Relaxed structures: Zr8C5N3

The amount of P in Zr8C5N3 was varied, by putting it in place of one C atom (site 1 of 3) in cells of 32 and 16 atoms. In each cell the atoms and the lattice relaxed.

Zr8C5N3 (R-3m), relaxed in rMS-RPBEl (VASP):
{"group": "R-3m", "cell": {"a": 6.605, "c": 16.182}, "sites": [["C", "3a", 0, 0, 0], ["C", "3b", 0, 0, 0.5], ["C", "9d", 0, 0.5, 0.5], ["N", "9e", 0, 0.5, 0], ["Zr", "6c", 0, 0, 0.2488], ["Zr", "18h", 0.0007, 0.5004, 0.7504]]}

P substituting for C (site 1 of 3) in Zr8C5N3 (R-3m), 10% P, relaxed in r2SCAN (our DFT code):
{"group": "R-3m", "cell": {"a": 6.654, "c": 32.642}, "sites": [["C", "3b", 0, 0, 0.5], ["C", "6c", 0, 0, 0.2483], ["C", "18h", 0.0007, 0.5004, 0.2493], ["N", "9d", 0, 0.5, 0.5], ["N", "9e", 0, 0.5, 0], ["P", "3a", 0, 0, 0], ["Zr", "6c", 0, 0, 0.1246], ["Zr", "6c", 0, 0, 0.3756], ["Zr", "18h", 0.0028, 0.5014, 0.1257], ["Zr", "18h", 0.0138, 0.5069, 0.378]]}

P substituting for C (site 1 of 3) in Zr8C5N3 (R-3m), 10% P, relaxed in PBEsol (our DFT code):
{"group": "R-3m", "cell": {"a": 6.6, "c": 32.355}, "sites": [["C", "3b", 0, 0, 0.5], ["C", "6c", 0, 0, 0.2481], ["C", "18h", 0.0007, 0.5004, 0.2493], ["N", "9d", 0, 0.5, 0.5], ["N", "9e", 0, 0.5, 0], ["P", "3a", 0, 0, 0], ["Zr", "6c", 0, 0, 0.1248], ["Zr", "6c", 0, 0, 0.3755], ["Zr", "18h", 0.0023, 0.5012, 0.1258], ["Zr", "18h", 0.0141, 0.507, 0.3779]]}

P substituting for C (site 1 of 3) in Zr8C5N3 (R-3m), 10% P, relaxed in rMS-RPBEl (VASP):
{"group": "R-3m", "cell": {"a": 6.659, "c": 32.673}, "sites": [["C", "3b", 0, 0, 0.5], ["C", "6c", 0, 0, 0.2482], ["C", "18h", 0.0007, 0.5003, 0.2493], ["N", "9d", 0, 0.5, 0.5], ["N", "9e", 0, 0.5, 0], ["P", "3a", 0, 0, 0], ["Zr", "6c", 0, 0, 0.1246], ["Zr", "6c", 0, 0, 0.3756], ["Zr", "18h", 0.0029, 0.5014, 0.1257], ["Zr", "18h", 0.0138, 0.5069, 0.3781]]}

P substituting for C (site 1 of 3) in Zr8C5N3 (R-3m), 10% P, relaxed in r2SCAN+SOC (our DFT code):
{"group": "R-3m", "cell": {"a": 6.653, "c": 32.641}, "sites": [["C", "3b", 0, 0, 0.5], ["C", "6c", 0, 0, 0.2483], ["C", "18h", 0.0007, 0.5004, 0.2493], ["N", "9d", 0, 0.5, 0.5], ["N", "9e", 0, 0.5, 0], ["P", "3a", 0, 0, 0], ["Zr", "6c", 0, 0, 0.1246], ["Zr", "6c", 0, 0, 0.3756], ["Zr", "18h", 0.0028, 0.5014, 0.1257], ["Zr", "18h", 0.0138, 0.5069, 0.378]]}

P substituting for C (site 1 of 3) in Zr8C5N3 (R-3m), 10% P, relaxed in HSE06 (our DFT code):
{"group": "R-3m", "cell": {"a": 6.622, "c": 32.483}, "sites": [["C", "3b", 0, 0, 0.5], ["C", "6c", 0, 0, 0.2483], ["C", "18h", 0.0007, 0.5003, 0.2493], ["N", "9d", 0, 0.5, 0.5], ["N", "9e", 0, 0.5, 0], ["P", "3a", 0, 0, 0], ["Zr", "6c", 0, 0, 0.1246], ["Zr", "6c", 0, 0, 0.3756], ["Zr", "18h", 0.0028, 0.5014, 0.1257], ["Zr", "18h", 0.0139, 0.507, 0.378]]}

P substituting for C (site 1 of 3) in Zr8C5N3 (R-3m), 20% P, relaxed in r2SCAN (our DFT code):
{"group": "R-3m", "cell": {"a": 6.708, "c": 16.486}, "sites": [["C", "3b", 0, 0, 0.5], ["C", "9d", 0, 0.5, 0.5], ["N", "9e", 0, 0.5, 0], ["P", "3a", 0, 0, 0], ["Zr", "6c", 0, 0, 0.2486], ["Zr", "18h", 0.0129, 0.5065, 0.246]]}

P substituting for C (site 1 of 3) in Zr8C5N3 (R-3m), 20% P, relaxed in PBEsol (our DFT code):
{"group": "R-3m", "cell": {"a": 6.653, "c": 16.335}, "sites": [["C", "3b", 0, 0, 0.5], ["C", "9d", 0, 0.5, 0.5], ["N", "9e", 0, 0.5, 0], ["P", "3a", 0, 0, 0], ["Zr", "6c", 0, 0, 0.249], ["Zr", "18h", 0.0134, 0.5067, 0.2462]]}

P substituting for C (site 1 of 3) in Zr8C5N3 (R-3m), 20% P, relaxed in rMS-RPBEl (VASP):
{"group": "R-3m", "cell": {"a": 6.713, "c": 16.502}, "sites": [["C", "3b", 0, 0, 0.5], ["C", "9d", 0, 0.5, 0.5], ["N", "9e", 0, 0.5, 0], ["P", "3a", 0, 0, 0], ["Zr", "6c", 0, 0, 0.2486], ["Zr", "18h", 0.0129, 0.5065, 0.2459]]}

P substituting for C (site 1 of 3) in Zr8C5N3 (R-3m), 20% P, relaxed in r2SCAN+SOC (our DFT code):
{"group": "R-3m", "cell": {"a": 6.707, "c": 16.485}, "sites": [["C", "3b", 0, 0, 0.5], ["C", "9d", 0, 0.5, 0.5], ["N", "9e", 0, 0.5, 0], ["P", "3a", 0, 0, 0], ["Zr", "6c", 0, 0, 0.2486], ["Zr", "18h", 0.0129, 0.5065, 0.246]]}

P substituting for C (site 1 of 3) in Zr8C5N3 (R-3m), 20% P, relaxed in HSE06 (our DFT code):
{"group": "R-3m", "cell": {"a": 6.675, "c": 16.404}, "sites": [["C", "3b", 0, 0, 0.5], ["C", "9d", 0, 0.5, 0.5], ["N", "9e", 0, 0.5, 0], ["P", "3a", 0, 0, 0], ["Zr", "6c", 0, 0, 0.2487], ["Zr", "18h", 0.013, 0.5065, 0.246]]}
